Relaxed structures from a DFT study of these cases:
- a 2-atom Co cluster on bare InP(110)
- a single Co adatom on bare InP(110)
- a 3-atom Co cluster on bare InP(110)

They can include metastable forms and reference structures, such as a clean host or a free molecule. Learned potentials proposed many of the starting structures, and made any amorphous part.

A slab (CoIn30P30, net moment 1 μB), relaxed in r2SCAN+rVV10 with the first 24 atoms held:
61
Lattice="12.4857 0 0 0 11.7716 0 0 0 27.3" pbc="T T F"
P 2.081 1.657 2.001
P 6.243 1.657 2.001
P 10.405 1.657 2.001
P 2.081 7.543 2.001
P 6.243 7.543 2.001
P 10.405 7.543 2.001
In 0 0.414 2.651
In 4.162 0.414 2.651
In 8.324 0.414 2.651
In 0 6.3 2.651
In 4.162 6.3 2.651
In 8.324 6.3 2.651
In 2.081 2.927 4.232
In 6.243 2.927 4.232
In 10.405 2.927 4.232
In 2.081 8.813 4.232
In 6.243 8.813 4.232
In 10.405 8.813 4.232
P 0 4.406 4.312
P 4.162 4.406 4.312
P 8.324 4.406 4.312
P 0 10.292 4.312
P 4.162 10.292 4.312
P 8.324 10.292 4.312
P 10.411 7.346 6.349
In 4.16 0.007 6.397
In 8.326 0.013 6.388
In 12.478 0 6.404
P 2.079 1.505 6.399
P 6.243 1.509 6.399
P 10.406 1.503 6.368
In 0.026 5.873 6.404
In 4.165 5.916 6.386
In 8.315 5.871 6.403
P 2.077 7.418 6.416
P 6.255 7.4 6.392
In 2.109 2.95 8.534
P 4.193 4.425 8.465
P 8.37 4.39 8.491
P 12.482 4.386 8.494
In 10.403 8.73 8.481
P 4.134 10.282 8.48
P 8.356 10.299 8.453
P 12.41 10.364 8.517
In 10.429 2.842 8.556
In 6.276 2.935 8.551
In 1.993 8.841 8.589
In 6.255 8.824 8.552
Co 10.678 11.261 9.796
In 4.244 0.4 10.123
In 4.155 6.32 10.126
In 8.317 6.298 10.139
In 12.478 6.297 10.142
In 8.261 0.352 10.264
In 0.339 0.446 10.484
P 10.452 1.57 10.783
P 6.266 1.689 10.816
P 2.316 1.826 10.85
P 2.068 7.541 10.802
P 6.243 7.553 10.784
P 10.398 7.561 10.769

A slab (CoIn30P30, net moment 1 μB), relaxed in r2SCAN+rVV10 with the first 24 atoms held:
61
Lattice="12.4857 0 0 0 11.7716 0 0 0 27.3" pbc="T T F"
P 2.081 1.657 2.001
P 6.243 1.657 2.001
P 10.405 1.657 2.001
P 2.081 7.543 2.001
P 6.243 7.543 2.001
P 10.405 7.543 2.001
In 0 0.414 2.651
In 4.162 0.414 2.651
In 8.324 0.414 2.651
In 0 6.3 2.651
In 4.162 6.3 2.651
In 8.324 6.3 2.651
In 2.081 2.927 4.232
In 6.243 2.927 4.232
In 10.405 2.927 4.232
In 2.081 8.813 4.232
In 6.243 8.813 4.232
In 10.405 8.813 4.232
P 0 4.406 4.312
P 4.162 4.406 4.312
P 8.324 4.406 4.312
P 0 10.292 4.312
P 4.162 10.292 4.312
P 8.324 10.292 4.312
P 6.261 1.431 6.33
P 2.062 1.456 6.353
P 10.41 1.496 6.392
In 8.352 5.915 6.386
In 12.477 5.908 6.393
In 4.179 5.981 6.366
P 2.067 7.416 6.4
P 6.278 7.425 6.404
P 10.413 7.44 6.419
In 4.148 11.75 6.399
In 8.355 11.734 6.412
In 12.47 11.737 6.415
P 4.14 4.348 8.319
In 2.045 2.912 8.445
In 6.323 2.92 8.362
In 10.418 2.949 8.522
P 0.001 4.425 8.471
P 8.348 4.431 8.466
P 0.024 10.305 8.539
P 4.154 10.251 8.466
P 8.28 10.324 8.544
In 2.09 8.742 8.625
In 6.223 8.756 8.626
In 10.394 8.851 8.613
In 4.082 0.342 10.123
In 8.298 0.519 10.143
In 12.461 0.469 10.174
In 0.021 6.301 10.177
In 8.287 6.306 10.179
Co 4.574 3.28 10.257
In 4.163 5.924 10.456
P 2.111 1.74 10.76
P 6.111 1.695 10.785
P 10.385 1.748 10.799
P 2.134 7.457 10.815
P 6.183 7.474 10.813
P 10.398 7.517 10.798

A slab (CoIn30P30, net moment 1 μB), relaxed in r2SCAN+rVV10 with the first 24 atoms held:
61
Lattice="12.4857 0 0 0 11.7716 0 0 0 27.3" pbc="T T F"
P 2.081 1.657 2.001
P 6.243 1.657 2.001
P 10.405 1.657 2.001
P 2.081 7.543 2.001
P 6.243 7.543 2.001
P 10.405 7.543 2.001
In 0 0.414 2.651
In 4.162 0.414 2.651
In 8.324 0.414 2.651
In 0 6.3 2.651
In 4.162 6.3 2.651
In 8.324 6.3 2.651
In 2.081 2.927 4.232
In 6.243 2.927 4.232
In 10.405 2.927 4.232
In 2.081 8.813 4.232
In 6.243 8.813 4.232
In 10.405 8.813 4.232
P 0 4.406 4.312
P 4.162 4.406 4.312
P 8.324 4.406 4.312
P 0 10.292 4.312
P 4.162 10.292 4.312
P 8.324 10.292 4.312
P 10.406 7.345 6.349
In 4.153 0.009 6.397
In 8.32 0.017 6.384
In 12.473 -0.001 6.405
P 2.071 1.504 6.4
P 6.236 1.508 6.398
P 10.401 1.502 6.367
In 0.022 5.874 6.403
In 4.162 5.916 6.386
In 8.312 5.872 6.402
P 2.074 7.414 6.413
P 6.251 7.402 6.395
P 8.354 10.296 8.443
In 2.112 2.95 8.534
In 6.282 2.939 8.547
P 4.196 4.422 8.461
P 8.375 4.39 8.488
P 12.484 4.385 8.493
In 10.409 8.738 8.475
In 6.249 8.829 8.549
P 4.13 10.284 8.481
P 12.418 10.365 8.52
In 10.435 2.841 8.553
In 1.993 8.836 8.591
Co 10.724 11.266 9.814
In 4.264 0.404 10.121
In 4.16 6.316 10.122
In 8.323 6.304 10.129
In 12.483 6.298 10.139
In 8.285 0.355 10.242
In 0.376 0.443 10.527
P 10.473 1.571 10.783
P 6.288 1.686 10.808
P 2.073 7.535 10.805
P 6.246 7.554 10.776
P 10.403 7.566 10.761
P 2.346 1.843 10.854

A slab (CoIn30P30, net moment 1 μB), relaxed in r2SCAN+rVV10 with the first 24 atoms held:
61
Lattice="12.4857 0 0 0 11.7716 0 0 0 27.3" pbc="T T F"
P 2.081 1.657 2.001
P 6.243 1.657 2.001
P 10.405 1.657 2.001
P 2.081 7.543 2.001
P 6.243 7.543 2.001
P 10.405 7.543 2.001
In 0 0.414 2.651
In 4.162 0.414 2.651
In 8.324 0.414 2.651
In 0 6.3 2.651
In 4.162 6.3 2.651
In 8.324 6.3 2.651
In 2.081 2.927 4.232
In 6.243 2.927 4.232
In 10.405 2.927 4.232
In 2.081 8.813 4.232
In 6.243 8.813 4.232
In 10.405 8.813 4.232
P 0 4.406 4.312
P 4.162 4.406 4.312
P 8.324 4.406 4.312
P 0 10.292 4.312
P 4.162 10.292 4.312
P 8.324 10.292 4.312
P 10.392 1.432 6.332
P 2.102 1.456 6.353
P 6.24 1.496 6.394
In 4.168 5.91 6.393
In 8.293 5.916 6.386
In 12.464 5.977 6.365
P 2.09 7.412 6.399
P 6.232 7.439 6.418
P 10.368 7.422 6.405
In 0.018 11.75 6.4
In 4.18 11.739 6.415
In 8.296 11.737 6.411
P 0.032 4.36 8.331
In 2.118 2.915 8.443
In 10.335 2.932 8.355
In 6.233 2.951 8.523
P 4.164 4.426 8.47
P 8.304 4.432 8.465
P 0.009 10.25 8.466
P 4.136 10.302 8.536
P 8.367 10.322 8.54
In 2.071 8.739 8.625
In 10.425 8.757 8.625
In 6.253 8.852 8.611
In 0.079 0.342 10.124
In 8.345 0.516 10.139
In 4.185 0.467 10.169
In 4.143 6.302 10.178
In 8.362 6.309 10.179
Co 12.057 3.286 10.276
In 12.484 5.931 10.473
P 2.053 1.738 10.755
P 6.261 1.745 10.797
P 10.532 1.689 10.783
P 2.032 7.461 10.82
P 6.25 7.518 10.796
P 10.461 7.482 10.816

A slab (CoIn30P30, net moment 1 μB), relaxed in PBEsol with the first 24 atoms held:
61
Lattice="12.4857 0 0 0 11.7716 0 0 0 27.3" pbc="T T F"
P 2.081 1.657 2.001
P 6.243 1.657 2.001
P 10.405 1.657 2.001
P 2.081 7.543 2.001
P 6.243 7.543 2.001
P 10.405 7.543 2.001
In 0 0.414 2.651
In 4.162 0.414 2.651
In 8.324 0.414 2.651
In 0 6.3 2.651
In 4.162 6.3 2.651
In 8.324 6.3 2.651
In 2.081 2.927 4.232
In 6.243 2.927 4.232
In 10.405 2.927 4.232
In 2.081 8.813 4.232
In 6.243 8.813 4.232
In 10.405 8.813 4.232
P 0 4.406 4.312
P 4.162 4.406 4.312
P 8.324 4.406 4.312
P 0 10.292 4.312
P 4.162 10.292 4.312
P 8.324 10.292 4.312
P 10.413 7.354 6.35
In 4.157 0.015 6.387
In 8.321 0.019 6.377
In 12.476 0.012 6.39
P 2.077 1.509 6.393
P 6.24 1.511 6.391
P 10.401 1.502 6.355
In 0.023 5.878 6.398
In 4.162 5.923 6.377
In 8.319 5.879 6.395
P 2.072 7.42 6.412
P 6.253 7.397 6.383
P 4.206 4.425 8.45
P 8.352 10.286 8.423
In 10.431 2.837 8.535
In 6.288 2.939 8.536
In 2.125 2.958 8.518
P 0.001 4.377 8.484
P 8.38 4.391 8.479
In 6.247 8.828 8.527
In 10.408 8.753 8.473
P 4.125 10.274 8.455
P 12.405 10.387 8.51
In 1.981 8.846 8.581
Co 10.74 11.31 9.746
In 4.287 0.402 10.072
In 4.16 6.334 10.089
In 8.323 6.325 10.095
In 12.48 6.311 10.101
In 8.295 0.34 10.197
In 0.384 0.5 10.405
P 10.406 7.577 10.749
P 10.484 1.535 10.754
P 6.306 1.678 10.787
P 2.37 1.831 10.833
P 2.071 7.541 10.785
P 6.245 7.564 10.758

A slab (CoIn30P30, net moment 1 μB), relaxed in rev-vdW-DF2 with the first 24 atoms held:
61
Lattice="12.4857 0 0 0 11.7716 0 0 0 27.3" pbc="T T F"
P 2.081 1.657 2.001
P 6.243 1.657 2.001
P 10.405 1.657 2.001
P 2.081 7.543 2.001
P 6.243 7.543 2.001
P 10.405 7.543 2.001
In 0 0.414 2.651
In 4.162 0.414 2.651
In 8.324 0.414 2.651
In 0 6.3 2.651
In 4.162 6.3 2.651
In 8.324 6.3 2.651
In 2.081 2.927 4.232
In 6.243 2.927 4.232
In 10.405 2.927 4.232
In 2.081 8.813 4.232
In 6.243 8.813 4.232
In 10.405 8.813 4.232
P 0 4.406 4.312
P 4.162 4.406 4.312
P 8.324 4.406 4.312
P 0 10.292 4.312
P 4.162 10.292 4.312
P 8.324 10.292 4.312
In 4.156 -0.001 6.428
In 8.314 0.001 6.415
In 12.475 0.007 6.416
P 2.08 1.512 6.433
P 6.237 1.513 6.426
P 10.394 1.505 6.379
In 0.027 5.872 6.439
In 4.155 5.899 6.425
In 8.336 5.877 6.429
P 6.25 7.389 6.408
P 10.423 7.383 6.413
P 2.078 7.437 6.459
P 0.023 4.368 8.545
P 4.209 4.408 8.528
P 8.395 4.389 8.524
P 4.136 10.287 8.54
P 8.317 10.26 8.488
In 10.453 2.812 8.595
In 2.13 2.902 8.621
In 6.311 2.915 8.61
In 6.22 8.77 8.596
In 10.418 8.754 8.608
P 12.407 10.414 8.566
In 1.986 8.841 8.677
Co 10.958 11.52 9.84
In 4.388 0.378 10.232
In 4.154 6.296 10.23
In 8.325 6.27 10.232
In 12.474 6.261 10.245
In 8.383 0.275 10.309
In 0.558 0.376 10.816
P 10.545 1.6 10.886
P 6.412 1.687 10.915
P 2.063 7.547 10.919
P 6.245 7.561 10.884
P 10.401 7.552 10.902
P 2.492 1.875 11.005

A slab (Co2In30P30, net moment 2 μB), relaxed in r2SCAN+rVV10 with the first 24 atoms held:
62
Lattice="12.4857 0 0 0 11.7716 0 0 0 27.3" pbc="T T F"
P 2.081 1.657 2.001
P 6.243 1.657 2.001
P 10.405 1.657 2.001
P 2.081 7.543 2.001
P 6.243 7.543 2.001
P 10.405 7.543 2.001
In 0 0.414 2.651
In 4.162 0.414 2.651
In 8.324 0.414 2.651
In 0 6.3 2.651
In 4.162 6.3 2.651
In 8.324 6.3 2.651
In 2.081 2.927 4.232
In 6.243 2.927 4.232
In 10.405 2.927 4.232
In 2.081 8.813 4.232
In 6.243 8.813 4.232
In 10.405 8.813 4.232
P 0 4.406 4.312
P 4.162 4.406 4.312
P 8.324 4.406 4.312
P 0 10.292 4.312
P 4.162 10.292 4.312
P 8.324 10.292 4.312
In 0.008 0.033 6.374
In 4.157 0.005 6.397
In 8.289 0.043 6.377
P 2.089 1.527 6.408
P 6.213 1.524 6.368
P 10.4 1.506 6.358
In 0.012 5.844 6.421
In 8.294 5.837 6.419
In 4.193 5.876 6.418
P 10.392 7.33 6.357
P 2.082 7.36 6.39
P 6.266 7.406 6.407
P 8.321 4.34 8.503
P 4.254 4.391 8.517
P 12.458 4.36 8.514
In 10.353 8.658 8.498
In 2.071 8.762 8.546
In 6.322 8.886 8.533
P 0.008 10.322 8.462
P 4.145 10.263 8.46
In 6.295 2.761 8.634
In 10.378 2.808 8.581
In 2.127 2.975 8.555
P 8.309 10.584 8.6
Co 10.421 11.107 9.169
In 8.304 6.244 10.133
In 0.013 6.283 10.142
In 4.181 6.339 10.122
Co 8.327 0.276 10.15
In 0.188 0.447 10.207
In 4.194 0.367 10.155
P 10.249 1.149 10.566
P 6.474 1.212 10.666
P 2.191 1.738 10.828
P 2.08 7.547 10.803
P 10.378 7.503 10.795
P 6.285 7.588 10.776
In 8.312 10.116 11.824

A slab (Co2In30P30), relaxed in PBEsol with the first 24 atoms held:
62
Lattice="12.4857 0 0 0 11.7716 0 0 0 27.3" pbc="T T F"
P 2.081 1.657 2.001
P 6.243 1.657 2.001
P 10.405 1.657 2.001
P 2.081 7.543 2.001
P 6.243 7.543 2.001
P 10.405 7.543 2.001
In 0 0.414 2.651
In 4.162 0.414 2.651
In 8.324 0.414 2.651
In 0 6.3 2.651
In 4.162 6.3 2.651
In 8.324 6.3 2.651
In 2.081 2.927 4.232
In 6.243 2.927 4.232
In 10.405 2.927 4.232
In 2.081 8.813 4.232
In 6.243 8.813 4.232
In 10.405 8.813 4.232
P 0 4.406 4.312
P 4.162 4.406 4.312
P 8.324 4.406 4.312
P 0 10.292 4.312
P 4.162 10.292 4.312
P 8.324 10.292 4.312
In 8.331 0.074 6.335
In 12.481 0.058 6.342
P 10.415 1.535 6.338
P 10.383 7.299 6.34
In 4.172 -0.001 6.395
P 2.1 1.512 6.398
P 6.227 1.514 6.368
In 0.017 5.836 6.424
In 8.275 5.835 6.414
In 4.178 5.884 6.428
P 2.07 7.38 6.403
P 6.263 7.423 6.425
P 12.359 10.28 8.359
P 8.32 4.303 8.472
P 12.446 4.325 8.508
P 4.23 4.367 8.513
In 10.354 8.563 8.506
P 4.161 10.241 8.451
P 8.474 10.556 8.512
In 6.282 2.748 8.635
In 10.375 2.757 8.598
In 2.105 2.93 8.555
In 2.022 8.796 8.562
In 6.36 8.883 8.578
Co 10.47 10.995 9.324
Co 8.197 0.108 10.119
In 4.229 0.346 10.137
In 8.277 6.181 10.111
In 0.033 6.257 10.119
In 4.179 6.351 10.078
In 0.143 0.268 10.226
P 10.056 0.994 10.51
P 6.482 1.269 10.712
P 2.125 1.633 10.799
P 10.356 7.426 10.809
P 2.076 7.546 10.797
P 6.299 7.566 10.793
In 8.652 9.827 11.654

A slab (Co2In30P30), relaxed in rev-vdW-DF2 with the first 24 atoms held:
62
Lattice="12.4857 0 0 0 11.7716 0 0 0 27.3" pbc="T T F"
P 2.081 1.657 2.001
P 6.243 1.657 2.001
P 10.405 1.657 2.001
P 2.081 7.543 2.001
P 6.243 7.543 2.001
P 10.405 7.543 2.001
In 0 0.414 2.651
In 4.162 0.414 2.651
In 8.324 0.414 2.651
In 0 6.3 2.651
In 4.162 6.3 2.651
In 8.324 6.3 2.651
In 2.081 2.927 4.232
In 6.243 2.927 4.232
In 10.405 2.927 4.232
In 2.081 8.813 4.232
In 6.243 8.813 4.232
In 10.405 8.813 4.232
P 0 4.406 4.312
P 4.162 4.406 4.312
P 8.324 4.406 4.312
P 0 10.292 4.312
P 4.162 10.292 4.312
P 8.324 10.292 4.312
In 8.331 0.038 6.396
In 12.477 0.047 6.378
P 2.101 1.512 6.43
P 6.231 1.514 6.407
P 10.408 1.538 6.369
In 8.277 5.828 6.45
P 10.38 7.32 6.39
P 2.069 7.39 6.44
In 4.175 11.754 6.435
In 0.012 5.833 6.459
In 4.177 5.876 6.465
P 6.263 7.432 6.462
P 12.357 10.287 8.428
P 8.317 4.306 8.531
P 4.163 10.245 8.527
In 2.102 2.899 8.629
P 12.453 4.329 8.567
P 4.223 4.365 8.574
In 10.352 8.547 8.611
In 2.019 8.78 8.641
P 8.46 10.552 8.627
In 6.28 2.732 8.708
In 10.381 2.749 8.657
In 6.356 8.851 8.668
Co 10.473 11.001 9.459
Co 8.182 0.135 10.228
In 8.281 6.144 10.25
In 4.164 6.31 10.22
In 4.244 0.325 10.279
In 0.031 6.219 10.262
In 0.163 0.203 10.408
P 10.045 1.029 10.62
P 6.481 1.332 10.862
P 2.132 1.651 10.931
P 10.363 7.417 10.946
P 2.068 7.563 10.927
P 6.286 7.551 10.921
In 8.631 9.962 11.944

A slab (Co3In30P30, net moment 3 μB), relaxed in r2SCAN+rVV10 with the first 24 atoms held:
63
Lattice="12.4857 0 0 0 11.7716 0 0 0 27.3" pbc="T T F"
P 2.081 1.657 2.001
P 6.243 1.657 2.001
P 10.405 1.657 2.001
P 2.081 7.543 2.001
P 6.243 7.543 2.001
P 10.405 7.543 2.001
In 0 0.414 2.651
In 4.162 0.414 2.651
In 8.324 0.414 2.651
In 0 6.3 2.651
In 4.162 6.3 2.651
In 8.324 6.3 2.651
In 2.081 2.927 4.232
In 6.243 2.927 4.232
In 10.405 2.927 4.232
In 2.081 8.813 4.232
In 6.243 8.813 4.232
In 10.405 8.813 4.232
P 0 4.406 4.312
P 4.162 4.406 4.312
P 8.324 4.406 4.312
P 0 10.292 4.312
P 4.162 10.292 4.312
P 8.324 10.292 4.312
In 4.163 0.008 6.393
In 8.321 0.009 6.393
In 12.484 0.036 6.374
P 2.093 1.515 6.364
P 6.242 1.515 6.409
P 10.391 1.517 6.365
In -0.001 5.833 6.414
In 4.165 5.872 6.415
In 8.32 5.872 6.415
P 2.061 7.358 6.378
P 6.243 7.393 6.415
P 10.424 7.36 6.38
In 6.242 2.988 8.53
P 0.002 4.343 8.493
P 4.107 4.384 8.506
P 8.379 4.384 8.507
In 2.004 8.671 8.547
In 10.478 8.677 8.547
P 4.137 10.297 8.483
P 8.347 10.302 8.487
In 2.047 2.8 8.6
In 10.443 2.804 8.602
In 6.245 8.778 8.603
P 12.482 10.639 8.64
Co 2.094 11.159 9.217
Co 10.384 11.171 9.223
Co 0.002 0.303 10.22
In 4.273 0.46 10.217
In 8.217 0.475 10.221
In -0.001 6.199 10.173
In 4.167 6.282 10.166
In 8.318 6.283 10.165
P 1.887 1.233 10.647
P 10.607 1.24 10.654
P 2.049 7.485 10.836
P 6.243 7.532 10.84
P 10.435 7.488 10.834
P 6.24 1.81 10.853
In 0.006 10.126 11.859

A slab (Co3In30P30, net moment 1 μB), relaxed in PBEsol with the first 24 atoms held:
63
Lattice="12.4857 0 0 0 11.7716 0 0 0 27.3" pbc="T T F"
P 2.081 1.657 2.001
P 6.243 1.657 2.001
P 10.405 1.657 2.001
P 2.081 7.543 2.001
P 6.243 7.543 2.001
P 10.405 7.543 2.001
In 0 0.414 2.651
In 4.162 0.414 2.651
In 8.324 0.414 2.651
In 0 6.3 2.651
In 4.162 6.3 2.651
In 8.324 6.3 2.651
In 2.081 2.927 4.232
In 6.243 2.927 4.232
In 10.405 2.927 4.232
In 2.081 8.813 4.232
In 6.243 8.813 4.232
In 10.405 8.813 4.232
P 0 4.406 4.312
P 4.162 4.406 4.312
P 8.324 4.406 4.312
P 0 10.292 4.312
P 4.162 10.292 4.312
P 8.324 10.292 4.312
P 2.09 1.521 6.344
P 10.396 1.521 6.344
In 4.15 0.027 6.366
In 8.336 0.027 6.366
In 0 0.051 6.353
P 6.243 1.508 6.398
In 0 5.81 6.423
In 4.164 5.867 6.425
In 8.321 5.867 6.425
P 2.052 7.346 6.388
P 10.434 7.346 6.389
P 6.243 7.401 6.421
P 4.046 10.254 8.389
P 8.438 10.254 8.388
In 6.243 2.952 8.529
P 0 4.283 8.487
P 8.379 4.35 8.507
P 4.106 4.35 8.507
In 2.052 2.745 8.601
In 10.434 2.744 8.602
In 1.95 8.604 8.591
In 10.535 8.605 8.592
In 6.242 8.791 8.603
P -0.001 10.648 8.62
Co 2.077 11.082 9.203
Co 10.406 11.083 9.203
In 4.168 6.278 10.135
In 8.318 6.278 10.135
Co -0.001 0.331 10.152
In 4.292 0.295 10.171
In 8.192 0.295 10.17
In 0 6.118 10.183
P 1.902 1.105 10.605
P 10.583 1.104 10.607
P 6.242 1.684 10.814
P 6.243 7.536 10.825
P 2.032 7.424 10.873
P 10.454 7.425 10.873
In 0.002 9.957 11.652

A slab (Co3In30P30, net moment 1 μB), relaxed in rev-vdW-DF2 with the first 24 atoms held:
63
Lattice="12.4857 0 0 0 11.7716 0 0 0 27.3" pbc="T T F"
P 2.081 1.657 2.001
P 6.243 1.657 2.001
P 10.405 1.657 2.001
P 2.081 7.543 2.001
P 6.243 7.543 2.001
P 10.405 7.543 2.001
In 0 0.414 2.651
In 4.162 0.414 2.651
In 8.324 0.414 2.651
In 0 6.3 2.651
In 4.162 6.3 2.651
In 8.324 6.3 2.651
In 2.081 2.927 4.232
In 6.243 2.927 4.232
In 10.405 2.927 4.232
In 2.081 8.813 4.232
In 6.243 8.813 4.232
In 10.405 8.813 4.232
P 0 4.406 4.312
P 4.162 4.406 4.312
P 8.324 4.406 4.312
P 0 10.292 4.312
P 4.162 10.292 4.312
P 8.324 10.292 4.312
In 4.137 0.004 6.413
In 8.334 0.015 6.402
In 12.48 0.008 6.42
P 2.079 1.518 6.376
P 6.233 1.5 6.428
P 10.399 1.517 6.367
P 2.06 7.372 6.438
P 10.438 7.36 6.429
In 0.011 5.813 6.452
In 4.17 5.86 6.464
In 8.323 5.862 6.457
P 6.247 7.412 6.456
P 0.014 4.288 8.529
P 4.08 10.242 8.484
P 8.459 10.269 8.458
In 10.439 2.746 8.636
In 6.252 2.903 8.602
P 4.127 4.347 8.567
P 8.374 4.341 8.556
In 2.069 2.734 8.663
In 1.955 8.591 8.699
In 10.529 8.571 8.686
In 6.294 8.769 8.684
P 12.455 10.619 8.724
Co 2.085 11.099 9.322
Co 10.357 11.045 9.431
Co 0.034 0.309 10.261
In 4.301 0.272 10.338
In 0.022 6.066 10.314
In 4.173 6.238 10.269
In 8.305 6.212 10.275
In 8.181 0.206 10.412
P 1.911 1.174 10.742
P 10.605 1.153 10.685
P 6.253 1.702 10.961
P 2.048 7.415 11.006
P 10.448 7.376 10.996
P 6.249 7.539 10.952
In 12.005 10.1 11.942
